Relaxed point defects in Pt2Ag2O7 (Fd-3m)

Each is one defect in a periodic cell, named by the atoms that it adds and removes. Nearby atoms may have rearranged, and its site needn't be the most stable one. Unless it was free, the lattice is the bulk crystal's, which may come from another functional.

One O vacancy (Ag16O55Pt16, net moment 9.8 μB), relaxed in r2SCAN:
87
Lattice="0 10.0529 0 -10.0529 0 0 0 0 10.0529" pbc="T T T"
Pt -10.048 0.005 0.005
Pt -7.536 2.517 0.007
Pt -5.03 5.023 0.007
Pt -2.518 7.535 0.005
O -1.257 8.796 0.825
O -6.283 3.77 0.868
O -3.659 1.145 1.145
O -8.908 6.394 1.145
O -6.697 1.265 1.265
O -0.812 1.262 1.262
O -8.788 3.356 1.265
O -3.778 4.184 1.265
O -5.869 6.275 1.265
O -1.701 6.277 1.262
O -3.775 8.352 1.262
O -8.791 9.241 1.262
O -1.257 3.77 1.695
O -6.283 8.796 1.695
Pt -7.536 0.007 2.517
Pt -10.046 2.517 2.517
Ag -5.014 2.501 2.501
Ag -7.552 5.039 2.501
Pt -2.52 5.023 2.517
Pt -5.03 7.533 2.517
Ag -0.021 7.561 2.486
Ag -2.492 10.032 2.486
O -8.788 1.265 3.356
O -3.778 6.275 3.356
O -6.283 0.868 3.77
O -1.257 1.695 3.77
O -9.185 3.77 3.77
O -3.381 3.77 3.77
O -1.257 5.845 3.77
O -6.283 6.671 3.77
O -8.358 8.796 3.77
O -4.208 8.796 3.77
O -1.257 8.796 3.77
O -3.778 1.265 4.184
O -8.788 6.275 4.184
Pt -5.03 0.007 5.023
Ag -7.552 2.501 5.039
Pt -2.52 2.517 5.023
Pt -10.046 5.023 5.023
Ag -5.014 5.039 5.039
Pt -7.536 7.533 5.023
Ag -2.492 7.561 5.053
Ag -0.021 10.032 5.053
O -1.257 3.77 5.845
O -6.283 8.796 5.845
O -5.869 1.265 6.275
O -1.701 1.262 6.277
O -3.778 3.356 6.275
O -8.788 4.184 6.275
O -6.697 6.275 6.275
O -0.812 6.277 6.277
O -8.791 8.352 6.277
O -3.775 9.241 6.277
O -8.908 1.145 6.394
O -3.659 6.394 6.394
O -6.283 3.77 6.671
O -1.257 8.796 6.714
Pt -2.518 0.005 7.535
Pt -5.03 2.517 7.533
Pt -7.536 5.023 7.533
Pt -10.048 7.535 7.535
Ag -0.021 2.486 7.561
Ag -2.492 5.053 7.561
Ag -5 7.561 7.561
Ag -7.567 10.032 7.561
O -3.775 1.262 8.352
O -8.791 6.277 8.352
O -1.257 0.825 8.796
O -6.283 1.695 8.796
O -8.358 3.77 8.796
O -4.208 3.77 8.796
O -1.257 3.77 8.796
O -6.283 5.845 8.796
O -1.257 6.714 8.796
O -9.228 8.796 8.796
O -6.283 8.796 8.796
O -3.339 8.796 8.796
O -8.791 1.262 9.241
O -3.775 6.277 9.241
Ag -2.492 2.486 10.032
Ag -0.021 5.053 10.032
Ag -7.567 7.561 10.032
Ag -5 10.032 10.032
